Relaxed crystal structures

BaTe3 (P-421m), relaxed in r2SCAN:
{"group": "P-42_1m", "cell": {"a": 8.044, "c": 4.477}, "sites": [["Ba", "2a", 0, 0, 0], ["Te", "2c", 0, 0.5, 0.1305], ["Te", "4e", 0.2001, 0.7001, 0.4944]]}

CaSnTeO6 (P312), relaxed in r2SCAN:
{"group": "P312", "cell": {"a": 5.282, "c": 5.007}, "sites": [["Ca", "1a", 0, 0, 0], ["Sn", "1d", "1/3", "2/3", 0.5], ["Te", "1f", "2/3", "1/3", 0.5], ["O", "6l", 0.3762, 0.0187, 0.7169]]}

Zn2Te3O8 (C2/c), relaxed in r2SCAN:
{"group": "C2/c", "cell": {"a": 12.696, "b": 5.192, "c": 11.833, "beta": 99.71}, "sites": [["Zn", "8f", 0.2275, 0.2197, 0.3427], ["Te", "4e", 0, 0.8664, 0.25], ["Te", "8f", 0.1368, 0.2035, 0.0534], ["O", "8f", 0.0815, 0.0908, 0.3545], ["O", "8f", 0.1133, 0.1037, 0.6411], ["O", "8f", 0.1971, 0.388, 0.1863], ["O", "8f", 0.2355, 0.5179, 0.4624]]}
